Relaxed point defects in Te2MoSGa (R3m)

Each is one defect in a periodic cell, named by the atoms that it adds and removes. Nearby atoms may have rearranged, and its site needn't be the most stable one. Unless it was free, the lattice is the bulk crystal's, which may come from another functional.

One Te vacancy (Ga18Mo18S18Te35, charge -2), loosely relaxed in r2SCAN+rVV10:
89
Lattice="-5.3335 -9.238 0 5.3335 -9.238 0 1.7778 1.0264 22.0811" pbc="T T T"
Te 1.723 -9.221 0.034
Te 3.522 -6.143 0.046
Te 0.021 -12.337 0.056
Te -1.783 -9.226 0.052
Te -3.563 -6.228 0.114
Te -0.023 -6.142 0.095
Te 1.76 -3.066 0.067
Te -1.719 -3.032 0.129
Mo 3.525 -8.234 1.725
Mo -0.033 -14.381 1.85
Mo -1.773 -11.285 1.83
Mo 1.756 -11.238 1.845
Mo -3.615 -8.417 1.805
Mo 0.143 -1.846 1.82
Mo -0.025 -8.208 1.87
Mo -1.785 -5.125 1.863
Mo 1.764 -5.111 1.865
Te 1.719 -15.53 3.584
Te 0.011 -12.331 3.621
Te 3.64 -12.191 3.579
Te 1.86 -9.219 3.627
Te 3.573 -6.254 3.607
Te -1.851 -9.288 3.669
Te -0.02 -6.14 3.655
Te 1.782 -2.994 3.653
Te 0.006 -14.377 7.106
Te -1.77 -11.287 7.112
Te 1.786 -11.29 7.107
Te -3.563 -8.218 7.108
Te 0.006 -8.211 7.109
Te 3.571 -8.215 7.11
Te -1.775 -5.129 7.107
Te 1.786 -5.131 7.109
Te 0.009 -2.045 7.116
Mo 1.788 -15.407 8.904
Mo 0.008 -12.325 8.903
Mo 3.564 -12.324 8.906
Mo -1.775 -9.24 8.906
Mo 1.788 -9.244 8.904
Mo 5.341 -9.244 8.922
Mo 0.004 -6.162 8.904
Mo 3.563 -6.167 8.906
Mo 1.79 -3.083 8.907
Te 0.008 -14.372 10.691
Te -1.767 -11.288 10.692
Te 1.781 -11.291 10.693
Te -3.547 -8.209 10.701
Te 0.006 -8.211 10.691
Te 3.556 -8.21 10.697
Te -1.775 -5.131 10.693
Te 1.783 -5.132 10.692
Te 0.007 -2.06 10.698
S 1.781 -15.396 14.106
S 0.001 -12.318 14.104
S 3.559 -12.319 14.105
S -1.776 -9.238 14.102
S 1.781 -9.241 14.105
S 5.338 -9.241 14.103
S 0.002 -6.159 14.101
S 3.56 -6.16 14.103
S 1.78 -3.081 14.104
Ga 0.001 -14.371 15.196
Ga -1.779 -11.291 15.196
Ga 1.778 -11.295 15.198
Ga -3.555 -8.212 15.198
Ga 0 -8.212 15.194
Ga 3.558 -8.213 15.194
Ga -1.776 -5.133 15.2
Ga 1.779 -5.134 15.194
Ga 0 -2.054 15.199
Ga -0.003 -14.373 17.628
Ga -1.783 -11.293 17.627
Ga 1.778 -11.299 17.629
Ga -3.559 -8.215 17.629
Ga -0.004 -8.212 17.626
Ga 3.553 -8.215 17.625
Ga -1.783 -5.134 17.632
Ga 1.772 -5.134 17.626
Ga -0.007 -2.056 17.631
S 1.774 -15.399 18.709
S -0.001 -12.32 18.707
S 3.556 -12.321 18.721
S -1.777 -9.24 18.71
S 1.777 -9.242 18.702
S 5.329 -9.24 18.708
S -0.002 -6.161 18.711
S 3.552 -6.161 18.706
S 1.776 -3.082 18.709
Te 7.07 -8.177 22.024

One Te vacancy (Ga18Mo18S18Te35, charge -1, atomic moments summing to 0.9 μB), loosely relaxed in r2SCAN+rVV10:
89
Lattice="-5.3335 -9.238 0 5.3335 -9.238 0 1.7778 1.0264 22.0811" pbc="T T T"
Te -1.77 -9.233 0.032
Te 1.737 -9.233 0.028
Te 0.011 -12.323 0.071
Te -3.551 -6.189 0.081
Te -0.015 -6.151 0.094
Te 3.534 -6.134 0.05
Te -1.741 -3.064 0.086
Te 1.744 -3.06 0.075
Mo -1.788 -11.273 1.838
Mo 1.797 -11.268 1.846
Mo -3.584 -8.341 1.768
Mo 3.537 -8.241 1.754
Mo 0.027 -1.887 1.81
Mo -0.008 -14.375 1.856
Mo -0.017 -8.218 1.863
Mo -1.777 -5.127 1.866
Mo 1.764 -5.115 1.867
Te 1.738 -15.513 3.598
Te 0.007 -12.313 3.623
Te 3.614 -12.224 3.621
Te 1.84 -9.242 3.635
Te 3.577 -6.235 3.614
Te 1.745 -2.981 3.63
Te -1.861 -9.264 3.657
Te -0.014 -6.159 3.653
Te 0.006 -14.374 7.109
Te -1.77 -11.291 7.111
Te 1.787 -11.29 7.11
Te -3.558 -8.219 7.112
Te 0.007 -8.213 7.111
Te 3.574 -8.219 7.113
Te -1.772 -5.13 7.109
Te 1.787 -5.13 7.113
Te 0.01 -2.042 7.114
Mo 1.787 -15.405 8.903
Mo 0.01 -12.325 8.904
Mo 3.566 -12.322 8.904
Mo -1.771 -9.245 8.905
Mo 1.789 -9.244 8.905
Mo 5.343 -9.244 8.922
Mo 0.007 -6.164 8.904
Mo 3.564 -6.168 8.905
Mo 1.787 -3.085 8.906
Te 0.008 -14.372 10.692
Te -1.768 -11.292 10.693
Te 1.784 -11.292 10.693
Te -3.543 -8.209 10.699
Te 0.007 -8.211 10.692
Te 3.559 -8.211 10.7
Te -1.772 -5.132 10.692
Te 1.784 -5.133 10.693
Te 0.008 -2.058 10.7
S 1.78 -15.397 14.107
S 0.003 -12.318 14.105
S 3.558 -12.318 14.104
S -1.776 -9.239 14.104
S 1.78 -9.24 14.106
S 5.336 -9.239 14.104
S 0.002 -6.159 14.104
S 3.558 -6.159 14.104
S 1.78 -3.08 14.105
Ga 0.002 -14.371 15.196
Ga -1.775 -11.293 15.194
Ga 1.781 -11.294 15.196
Ga -3.553 -8.214 15.195
Ga 0.002 -8.213 15.194
Ga 3.559 -8.213 15.193
Ga -1.775 -5.133 15.196
Ga 1.781 -5.134 15.194
Ga 0.002 -2.055 15.195
Ga -0.004 -14.373 17.63
Ga -1.781 -11.295 17.628
Ga 1.776 -11.297 17.631
Ga -3.56 -8.215 17.63
Ga -0.004 -8.215 17.627
Ga 3.552 -8.215 17.627
Ga -1.78 -5.134 17.632
Ga 1.774 -5.136 17.628
Ga -0.005 -2.058 17.63
S 1.774 -15.398 18.709
S -0.004 -12.319 18.71
S 3.554 -12.32 18.717
S -1.78 -9.241 18.707
S 1.774 -9.241 18.706
S 5.328 -9.241 18.708
S -0.002 -6.162 18.71
S 3.552 -6.161 18.709
S 1.775 -3.082 18.709
Te 7.085 -8.176 22.037

One S vacancy (Ga18Mo18S17Te36, charge -2), loosely relaxed in r2SCAN+rVV10:
89
Lattice="-5.3335 -9.238 0 5.3335 -9.238 0 1.7778 1.0264 22.0811" pbc="T T T"
Te 0.001 -18.472 0.005
Te 1.78 -15.391 0.006
Te -0.001 -12.322 0.002
Te 3.553 -12.317 0
Te -1.78 -9.233 0.005
Te 1.773 -9.235 0.006
Te -0.004 -6.153 0.007
Te 3.556 -6.157 0.005
Te 1.774 -3.082 0.001
Mo -0.001 -14.367 1.801
Mo -1.78 -11.284 1.793
Mo 1.775 -11.284 1.795
Mo -3.557 -8.203 1.8
Mo -0.004 -8.202 1.8
Mo 3.553 -8.205 1.797
Mo -1.78 -5.123 1.803
Mo 1.775 -5.127 1.8
Mo -0.003 -2.046 1.795
Te 1.778 -15.396 3.594
Te -0.001 -12.316 3.587
Te 3.555 -12.312 3.589
Te -1.778 -9.239 3.589
Te 1.777 -9.237 3.587
Te 5.333 -9.237 3.588
Te 0.001 -6.157 3.593
Te 3.556 -6.16 3.59
Te 1.778 -3.077 3.587
Te -0.001 -14.376 7.188
Te -1.777 -11.294 7.187
Te 1.776 -11.294 7.187
Te -3.551 -8.211 7.179
Te 0 -8.21 7.187
Te 3.553 -8.212 7.183
Te -1.779 -5.131 7.185
Te 1.778 -5.132 7.186
Te 0.001 -2.058 7.183
Mo 1.784 -15.406 8.977
Mo 0.002 -12.328 8.977
Mo 3.559 -12.323 8.979
Mo -1.776 -9.246 8.977
Mo 1.782 -9.246 8.977
Mo 5.337 -9.244 8.963
Mo 0.002 -6.159 8.975
Mo 3.556 -6.168 8.978
Mo 1.781 -3.085 8.98
Te 0.004 -14.379 10.773
Te -1.773 -11.292 10.774
Te 1.781 -11.292 10.773
Te -3.558 -8.219 10.771
Te 0.004 -8.205 10.769
Te 3.566 -8.219 10.772
Te -1.776 -5.129 10.777
Te 1.783 -5.131 10.777
Te 0.004 -2.041 10.773
S 1.757 -15.58 14.149
S 0.001 -12.448 14.105
S 3.626 -12.266 14.115
S -1.681 -9.285 14.082
S 1.691 -9.286 14.078
S 3.573 -6.34 14.147
S 0.003 -6.183 14.107
S 1.714 -3.04 14.113
Ga -1.786 -11.35 15.123
Ga 1.785 -11.347 15.126
Ga 5.346 -10.495 15.098
Ga -3.642 -8.586 15.141
Ga -1.797 -5.126 15.128
Ga 1.807 -5.13 15.129
Ga -0.003 -14.515 15.193
Ga 3.648 -8.575 15.152
Ga 0.011 -8.232 15.21
Ga -0.007 -1.873 17.48
Ga -0.007 -14.383 17.635
Ga -1.785 -11.277 17.568
Ga 1.772 -11.275 17.572
Ga -3.551 -8.166 17.583
Ga -0.003 -8.216 17.638
Ga 3.51 -8.156 17.592
Ga -1.788 -5.097 17.571
Ga 1.782 -5.097 17.572
S 3.593 -12.261 18.619
S 1.727 -3.02 18.619
S 1.805 -15.335 18.74
S -0.007 -12.306 18.677
S 1.755 -9.252 18.738
S -1.78 -9.244 18.718
S -0.005 -6.127 18.673
S 5.319 -9.135 18.764
S 3.52 -6.089 18.753

One interstitial Ga atom (Ga19Mo18S18Te36, charge +1), relaxed in r2SCAN+rVV10:
91
Lattice="-5.3335 -9.238 0 5.3335 -9.238 0 1.7778 1.0264 22.0811" pbc="T T T"
Te 1.746 -15.425 0.144
Te -1.819 -9.253 0.144
Te 5.309 -9.253 0.139
Te -0.077 -12.359 0.201
Te 1.747 -9.2 0.207
Te -0.038 -6.182 0.157
Te 3.529 -6.179 0.16
Te -1.757 -3.127 0.211
Te 1.748 -3.092 0.159
Mo -3.592 -8.228 1.937
Mo 1.742 -5.145 1.945
Mo -0.022 -14.406 1.961
Mo -1.826 -11.284 1.963
Mo 1.744 -11.304 1.955
Mo -0.065 -8.22 1.963
Mo 3.556 -8.22 1.962
Mo -1.822 -5.175 1.963
Mo -0.013 -2.042 1.964
Te -0.031 -12.337 3.742
Te 3.526 -12.338 3.74
Te 1.748 -9.254 3.738
Te 3.522 -6.175 3.747
Te 1.744 -15.43 3.751
Te -1.823 -9.251 3.752
Te 5.314 -9.25 3.755
Te -0.03 -6.176 3.75
Te 1.748 -3.098 3.751
Te -0.045 -14.385 7.161
Te -1.823 -11.305 7.161
Te 1.733 -11.305 7.161
Te -3.601 -8.227 7.164
Te -0.044 -8.227 7.161
Te 3.51 -8.226 7.162
Te -1.823 -5.146 7.161
Te 1.733 -5.146 7.162
Te -0.046 -2.067 7.163
Mo 1.736 -15.415 8.947
Mo -0.041 -12.337 8.946
Mo 3.515 -12.336 8.947
Mo -1.818 -9.258 8.947
Mo 1.737 -9.258 8.948
Mo 5.292 -9.258 8.948
Mo -0.041 -6.178 8.946
Mo 3.515 -6.178 8.946
Mo 1.737 -3.098 8.946
Te -0.04 -14.382 10.731
Te -1.818 -11.304 10.731
Te 1.738 -11.303 10.732
Te -3.595 -8.224 10.732
Te -0.039 -8.224 10.732
Te 3.516 -8.222 10.732
Te -1.817 -5.144 10.73
Te 1.739 -5.143 10.729
Te -0.039 -2.066 10.731
S 1.773 -15.393 13.968
S -0.006 -12.324 13.982
S 3.567 -12.328 13.979
S -1.772 -9.248 13.974
S 1.781 -9.236 13.977
S 5.346 -9.239 13.976
S 0.024 -6.154 13.961
S 3.564 -6.146 13.987
S 1.799 -3.086 13.989
Ga 1.78 -11.299 15.026
Ga -3.541 -8.207 15.044
Ga -0.003 -8.203 15.038
Ga 3.566 -8.206 15.032
Ga -1.765 -5.157 15.035
Ga 0.016 -2.059 15.037
Ga 0.01 -14.37 15.078
Ga -1.768 -11.29 15.081
Ga 1.785 -5.134 15.078
Ga 1.754 -11.308 17.445
Ga 0.012 -14.373 17.516
Ga -1.767 -11.29 17.519
Ga -3.501 -8.182 17.472
Ga -0.042 -8.175 17.465
Ga 3.57 -8.171 17.453
Ga -1.766 -5.2 17.462
Ga 1.782 -5.137 17.517
Ga 0.045 -2.069 17.457
S 3.564 -12.338 18.512
S 1.766 -9.221 18.504
S 5.36 -9.225 18.524
S 1.794 -15.398 18.602
S 0.018 -12.314 18.608
S -1.767 -9.232 18.604
S 0.003 -6.16 18.609
S 3.565 -6.16 18.609
S 1.784 -3.079 18.61
Ga 3.54 -10.293 20.36

One interstitial Ga atom (Ga19Mo18S18Te36, charge +3), loosely relaxed in r2SCAN+rVV10:
91
Lattice="-5.3335 -9.238 0 5.3335 -9.238 0 1.7778 1.0264 22.0811" pbc="T T T"
Mo 0.019 -14.398 1.719
Mo -1.799 -11.255 1.723
Mo -3.562 -8.215 1.721
Mo -0.049 -8.214 1.714
Mo 3.591 -8.214 1.713
Mo -1.809 -5.162 1.718
Mo 1.771 -5.126 1.711
Mo 0.01 -2.017 1.724
Mo 1.772 -11.292 1.797
Te 1.774 -15.429 3.523
Te -0.129 -12.396 3.523
Te 3.678 -12.397 3.523
Te -1.804 -9.229 3.531
Te 5.351 -9.23 3.528
Te 1.774 -9.102 3.502
Te -0.009 -6.167 3.502
Te 3.556 -6.166 3.502
Te 1.775 -3.079 3.511
Ga 1.776 -11.294 4.915
Te -0.001 -14.387 7.143
Te -1.806 -11.278 7.131
Te -0.01 -8.191 7.141
Te 3.567 -8.195 7.141
Te -1.775 -5.149 7.143
Te 0.025 -2.04 7.132
Te -3.555 -8.211 7.283
Te 1.776 -5.125 7.269
Te 1.78 -11.298 7.546
Mo 1.78 -15.287 8.988
Mo -0.179 -12.413 8.984
Mo 3.741 -12.415 8.987
Mo -1.666 -9.303 8.987
Mo 5.23 -9.301 8.985
Mo 1.779 -9.044 8.985
Mo -0.094 -6.212 8.98
Mo 3.654 -6.212 8.977
Mo 1.78 -2.969 8.978
Te 1.779 -11.288 10.648
Te -3.553 -8.211 10.694
Te 1.778 -5.122 10.693
Te -0.001 -14.377 10.834
Te -1.797 -11.287 10.841
Te -0.001 -8.193 10.837
Te 3.566 -8.193 10.834
Te -1.771 -5.142 10.837
Te 0.026 -2.044 10.839
S 1.781 -15.394 14.121
S 0.006 -12.314 14.118
S 3.558 -12.313 14.12
S -1.774 -9.235 14.121
S 1.782 -9.238 14.119
S 5.338 -9.235 14.121
S 0.006 -6.154 14.123
S 3.558 -6.155 14.122
S 1.782 -3.078 14.123
Ga 0.004 -14.368 15.203
Ga -1.773 -11.29 15.203
Ga 1.782 -11.289 15.205
Ga -3.551 -8.21 15.203
Ga 0.005 -8.21 15.202
Ga 3.56 -8.21 15.204
Ga -1.773 -5.131 15.203
Ga 1.784 -5.13 15.206
Ga 0.005 -2.051 15.204
Ga -0.004 -14.371 17.638
Ga -1.78 -11.295 17.638
Ga 1.776 -11.293 17.638
Ga -3.561 -8.215 17.635
Ga -0.001 -8.215 17.634
Ga 3.553 -8.215 17.638
Ga -1.781 -5.133 17.636
Ga 1.777 -5.134 17.64
Ga -0.004 -2.055 17.638
S 1.775 -15.397 18.723
S -0.001 -12.317 18.73
S 3.553 -12.318 18.728
S -1.781 -9.238 18.72
S 1.775 -9.238 18.726
S 5.331 -9.238 18.726
S -0.003 -6.16 18.722
S 3.554 -6.161 18.73
S 1.774 -3.078 18.729
Te 0.007 -14.376 22.002
Te -1.782 -11.278 22.001
Te -3.552 -8.216 21.989
Te -0.013 -8.214 21.988
Te 3.55 -8.247 22.047
Te -1.784 -5.146 21.991
Te 1.763 -5.137 21.999
Te 1.796 -11.28 22.053
Te 5.308 -11.28 22.054

One interstitial Ga atom (Ga19Mo18S18Te36, charge -1, atomic moments summing to 1.5 μB), loosely relaxed in r2SCAN+rVV10:
91
Lattice="-5.3335 -9.238 0 5.3335 -9.238 0 1.7778 1.0264 22.0811" pbc="T T T"
Te 1.748 -15.442 0.133
Te -1.838 -9.271 0.113
Te 1.749 -3.083 0.129
Te 0.002 -0.036 0.105
Te -0.067 -12.355 0.214
Te 1.748 -9.171 0.237
Te -0.038 -6.178 0.176
Te 3.529 -6.18 0.177
Te -1.765 -3.118 0.215
Mo -3.589 -8.252 1.934
Mo 1.741 -5.085 1.939
Mo 0.01 -14.423 1.958
Mo -1.857 -11.279 1.955
Mo 1.752 -11.3 1.966
Mo -0.174 -8.233 1.961
Mo 3.672 -8.244 1.959
Mo -1.849 -5.184 1.96
Mo 0.018 -2.04 1.956
Te -0.035 -12.335 3.724
Te 3.536 -12.334 3.728
Te 1.75 -9.206 3.695
Te -0.03 -6.172 3.725
Te 3.523 -6.174 3.72
Te 1.747 -15.446 3.754
Te -1.845 -9.274 3.771
Te 5.344 -9.275 3.777
Te 1.75 -3.091 3.76
Te -0.016 -14.387 7.163
Te -1.796 -11.309 7.168
Te 1.761 -11.307 7.16
Te -3.574 -8.228 7.171
Te -0.017 -8.231 7.164
Te 3.539 -8.231 7.165
Te -1.797 -5.151 7.166
Te 1.761 -5.151 7.167
Te -0.019 -2.071 7.167
Mo 1.761 -15.415 8.955
Mo -0.012 -12.339 8.951
Mo 3.537 -12.336 8.952
Mo -1.791 -9.258 8.953
Mo 1.765 -9.262 8.953
Mo 5.315 -9.262 8.955
Mo -0.015 -6.182 8.954
Mo 3.543 -6.182 8.952
Mo 1.761 -3.103 8.952
Te -0.016 -14.383 10.734
Te -1.793 -11.307 10.732
Te 1.764 -11.305 10.739
Te -3.572 -8.226 10.734
Te -0.013 -8.227 10.735
Te 3.54 -8.227 10.737
Te -1.793 -5.144 10.733
Te 1.765 -5.148 10.734
Te -0.017 -2.07 10.738
S 1.745 -15.379 13.935
S -1.785 -9.257 13.948
S 0.01 -6.142 13.939
S -0.014 -12.319 13.995
S 3.553 -12.327 13.988
S 1.764 -9.238 13.973
S 5.341 -9.24 13.979
S 3.547 -6.155 13.993
S 1.784 -3.085 13.997
Ga 1.776 -11.291 15.047
Ga -3.522 -8.174 15.045
Ga -0.04 -8.181 15.041
Ga 3.553 -8.219 15.045
Ga -1.791 -5.194 15.044
Ga -0.005 -14.375 15.077
Ga -1.781 -11.28 15.08
Ga 1.765 -5.142 15.077
Ga -0.003 -2.054 15.051
Ga -3.511 -8.155 17.449
Ga -0.099 -8.152 17.444
Ga -1.799 -5.218 17.45
Ga -0.012 -14.379 17.51
Ga -1.79 -11.276 17.514
Ga 1.748 -11.299 17.469
Ga 3.537 -8.199 17.462
Ga 1.758 -5.144 17.511
Ga 0.002 -2.065 17.474
S 3.542 -12.326 18.544
S 1.727 -9.224 18.53
S 5.337 -9.233 18.539
S 1.764 -15.391 18.599
S -0.01 -12.315 18.59
S -1.801 -9.234 18.603
S 3.541 -6.17 18.59
S -0.02 -6.149 18.599
S 1.766 -3.08 18.59
Ga 3.533 -10.25 20.365

One interstitial Ga atom (Ga19Mo18S18Te36, charge -3), loosely relaxed in r2SCAN+rVV10:
91
Lattice="-5.3335 -9.238 0 5.3335 -9.238 0 1.7778 1.0264 22.0811" pbc="T T T"
Te -5.223 -9.333 0.083
Te 0.057 -12.391 0.226
Te -3.479 -12.344 0.18
Te -1.75 -9.302 0.174
Te -3.506 -6.24 0.204
Te 0.021 -6.199 0.181
Te 1.857 -9.202 0.313
Te 3.578 -6.237 0.262
Te -1.663 -3.159 0.292
Mo 0.077 -14.428 2.003
Mo -1.719 -11.326 1.998
Mo 1.837 -11.343 2.022
Mo 3.852 -8.356 1.997
Mo -3.545 -8.337 1.982
Mo -0.083 -8.203 2.003
Mo -1.728 -5.229 2.021
Mo 1.734 -5.105 1.985
Mo 0.129 -2.035 2.01
Te 1.85 -9.218 3.719
Te 3.57 -6.238 3.718
Te 1.816 -15.484 3.787
Te 0.066 -12.375 3.794
Te 3.63 -12.367 3.776
Te -1.754 -9.302 3.799
Te 0.037 -6.201 3.812
Te 1.857 -3.113 3.805
Te 5.446 -9.323 3.887
Te 0.002 -14.381 7.173
Te -1.776 -11.307 7.185
Te 1.78 -11.296 7.173
Te -3.555 -8.224 7.193
Te -0.002 -8.226 7.191
Te 3.552 -8.228 7.173
Te 1.778 -5.151 7.196
Te -1.786 -5.133 7.18
Te 0.004 -2.065 7.192
Mo 1.775 -15.394 8.971
Mo 0.009 -12.331 8.965
Mo 3.546 -12.322 8.974
Mo -1.778 -9.264 8.977
Mo 1.786 -9.258 8.973
Mo 5.313 -9.245 8.971
Mo -0.021 -6.168 8.974
Mo 3.572 -6.189 8.969
Mo 1.785 -3.098 8.974
Te -3.567 -8.216 10.745
Te -0.001 -8.218 10.748
Te 1.785 -5.148 10.746
Te -0.002 -14.371 10.754
Te -1.77 -11.311 10.755
Te 1.773 -11.294 10.764
Te 3.548 -8.222 10.766
Te -1.79 -5.125 10.754
Te 0.001 -2.055 10.758
S -1.961 -9.31 13.796
S -0.042 -5.976 13.843
S 1.705 -15.351 13.965
S -0.054 -12.288 14.042
S 3.429 -12.198 14.011
S 5.161 -9.181 14
S 1.498 -9.11 14.036
S 3.476 -6.135 14.046
S 1.719 -3.044 14.001
Ga -3.599 -8.201 14.995
Ga -1.824 -5.094 15.017
Ga -0.074 -1.998 15.033
Ga -0.058 -14.358 15.089
Ga -1.853 -11.224 15.06
Ga 1.664 -11.129 15.101
Ga 3.323 -8.211 15.094
Ga -0.51 -7.925 15.135
Ga 1.675 -5.105 15.089
Ga -3.384 -8.155 17.388
Ga -1.757 -5.212 17.425
Ga -0.014 -14.374 17.51
Ga -1.769 -11.211 17.499
Ga 1.763 -11.223 17.537
Ga 3.469 -8.216 17.515
Ga 0.207 -8.119 17.453
Ga 1.721 -5.11 17.524
Ga 0.014 -2.016 17.454
S 1.786 -15.389 18.549
S 3.567 -12.317 18.517
S 5.403 -9.183 18.497
S -0.018 -12.307 18.579
S -1.688 -9.177 18.565
S 3.52 -6.14 18.583
S 1.782 -3.017 18.574
S -0.033 -6.079 18.661
S 1.872 -9.298 18.835
Ga 3.73 -10.239 20.385

One interstitial Ga atom (Ga19Mo18S18Te36, charge +2, atomic moments summing to 0.9 μB), loosely relaxed in r2SCAN+rVV10:
91
Lattice="-5.3335 -9.238 0 5.3335 -9.238 0 1.7778 1.0264 22.0811" pbc="T T T"
Mo 0.012 -14.407 1.696
Mo 1.771 -11.288 1.684
Mo -1.806 -11.245 1.694
Mo -3.562 -8.211 1.715
Mo -0.059 -8.2 1.688
Mo 3.599 -8.199 1.69
Mo -1.805 -5.167 1.693
Mo 1.77 -5.124 1.713
Mo 0.012 -2.01 1.694
Te -0.081 -12.359 3.442
Te 3.625 -12.361 3.444
Te 1.771 -9.149 3.427
Te 1.774 -15.422 3.512
Te -1.801 -9.224 3.518
Te 5.345 -9.227 3.514
Te -0.014 -6.163 3.495
Te 3.557 -6.163 3.498
Te 1.772 -3.066 3.499
Ga 1.771 -11.289 5.018
Te -0.003 -14.373 7.201
Te -1.782 -11.293 7.196
Te 0.007 -8.207 7.2
Te 3.55 -8.206 7.201
Te -1.773 -5.137 7.2
Te 0.011 -2.054 7.195
Te -3.554 -8.218 7.293
Te 1.777 -5.128 7.28
Te 1.782 -11.3 7.619
Mo 1.779 -15.328 9.021
Mo -1.697 -9.287 9.021
Mo 5.259 -9.286 9.021
Mo -0.063 -6.2 9.016
Mo 3.62 -6.198 9.016
Mo 1.781 -3.008 9.015
Mo -0.141 -12.401 9.072
Mo 3.705 -12.404 9.072
Mo 1.778 -9.094 9.071
Te -3.554 -8.218 10.744
Te 1.776 -5.127 10.746
Te 1.78 -11.296 10.777
Te -0.005 -14.4 10.868
Te -1.808 -11.281 10.869
Te -0.017 -8.192 10.868
Te 3.571 -8.192 10.866
Te -1.777 -5.165 10.868
Te 0.033 -2.042 10.868
S 1.783 -15.395 14.108
S 0.006 -12.314 14.106
S 3.561 -12.314 14.106
S -1.773 -9.234 14.108
S 1.784 -9.236 14.106
S 5.341 -9.234 14.108
S 0.008 -6.154 14.108
S 3.56 -6.155 14.109
S 1.783 -3.078 14.11
Ga 0.006 -14.368 15.191
Ga -1.771 -11.289 15.19
Ga 1.784 -11.289 15.191
Ga -3.549 -8.209 15.19
Ga 0.007 -8.209 15.189
Ga 3.562 -8.209 15.191
Ga -1.771 -5.13 15.189
Ga 1.785 -5.13 15.192
Ga 0.006 -2.051 15.191
Ga -0.002 -14.372 17.618
Ga -1.779 -11.294 17.617
Ga 1.777 -11.293 17.619
Ga -3.558 -8.215 17.616
Ga 0 -8.215 17.616
Ga 3.555 -8.214 17.619
Ga -1.779 -5.133 17.616
Ga 1.778 -5.135 17.618
Ga -0.002 -2.055 17.619
S 1.777 -15.397 18.698
S -0.001 -12.317 18.701
S 3.555 -12.318 18.702
S -1.779 -9.238 18.697
S 1.777 -9.238 18.702
S 5.332 -9.238 18.702
S -0.002 -6.159 18.698
S 3.555 -6.159 18.701
S 1.777 -3.079 18.7
Te -0.007 -14.367 21.986
Te -1.783 -11.283 21.988
Te 1.764 -11.298 22
Te -3.545 -8.205 21.98
Te -0.023 -8.205 21.976
Te 3.551 -8.204 21.998
Te -1.785 -5.151 21.982
Te 1.771 -5.131 21.984
Te 0.002 -2.06 21.997

One interstitial Ga atom (Ga19Mo18S18Te36, charge -2, atomic moments summing to 1 μB), loosely relaxed in r2SCAN+rVV10:
91
Lattice="-5.3335 -9.238 0 5.3335 -9.238 0 1.7778 1.0264 22.0811" pbc="T T T"
Te -5.228 -9.322 0.127
Te -3.481 -12.361 0.179
Te 0.065 -12.384 0.231
Te -1.747 -9.304 0.159
Te -3.5 -6.238 0.189
Te 0.042 -6.212 0.193
Te 3.611 -6.223 0.225
Te 1.848 -9.226 0.284
Te -1.669 -3.164 0.269
Mo 0.085 -14.437 1.997
Mo -1.728 -11.323 1.992
Mo 1.852 -11.346 2.02
Mo -3.509 -8.301 1.979
Mo 3.787 -8.307 1.993
Mo -0.079 -8.245 2
Mo -1.739 -5.228 2.016
Mo 1.795 -5.135 1.979
Mo 0.112 -2.075 2.003
Te 1.843 -9.236 3.729
Te 3.599 -6.22 3.742
Te 1.825 -15.483 3.788
Te 0.064 -12.374 3.78
Te 3.635 -12.377 3.782
Te -1.749 -9.309 3.803
Te 5.44 -9.319 3.833
Te 0.057 -6.211 3.789
Te 1.854 -3.129 3.792
Te -0.001 -14.383 7.186
Te -1.778 -11.302 7.194
Te 1.779 -11.297 7.187
Te -3.559 -8.223 7.2
Te -0.007 -8.221 7.196
Te 3.551 -8.224 7.19
Te -1.782 -5.139 7.193
Te 1.775 -5.143 7.194
Te -0.001 -2.064 7.197
Mo 1.775 -15.407 8.978
Mo 0.007 -12.331 8.972
Mo 3.553 -12.324 8.98
Mo -1.78 -9.255 8.983
Mo 1.776 -9.253 8.98
Mo 5.324 -9.251 8.981
Mo -0.002 -6.169 8.981
Mo 3.557 -6.176 8.974
Mo 1.78 -3.096 8.98
Te -0.005 -14.374 10.759
Te -1.771 -11.307 10.759
Te 1.776 -11.292 10.769
Te -3.565 -8.215 10.758
Te -0.003 -8.216 10.76
Te 3.547 -8.217 10.767
Te -1.785 -5.131 10.757
Te 1.785 -5.14 10.759
Te -0.001 -2.058 10.769
S -1.954 -9.294 13.816
S -0.045 -5.987 13.852
S 1.7 -15.349 13.965
S -0.064 -12.285 14.036
S 3.428 -12.207 14.011
S 5.166 -9.18 13.995
S 1.51 -9.113 14.032
S 3.474 -6.127 14.04
S 1.717 -3.039 13.998
Ga -3.608 -8.194 15.003
Ga -1.829 -5.1 15.02
Ga -0.078 -1.998 15.029
Ga -0.062 -14.351 15.09
Ga -1.857 -11.223 15.067
Ga 1.661 -11.138 15.094
Ga 3.334 -8.202 15.087
Ga -0.467 -7.946 15.125
Ga 1.676 -5.098 15.088
Ga -3.388 -8.142 17.398
Ga -1.763 -5.216 17.427
Ga 0.012 -2.013 17.447
Ga -0.018 -14.369 17.511
Ga -1.776 -11.204 17.506
Ga 1.75 -11.227 17.528
Ga 3.465 -8.206 17.507
Ga 0.181 -8.109 17.461
Ga 1.719 -5.103 17.524
S 3.561 -12.307 18.514
S 5.392 -9.182 18.5
S 1.78 -15.381 18.56
S -0.025 -12.303 18.583
S -1.699 -9.172 18.578
S 3.515 -6.138 18.583
S 1.773 -3.013 18.578
S -0.036 -6.075 18.661
S 1.867 -9.295 18.819
Ga 3.727 -10.261 20.322
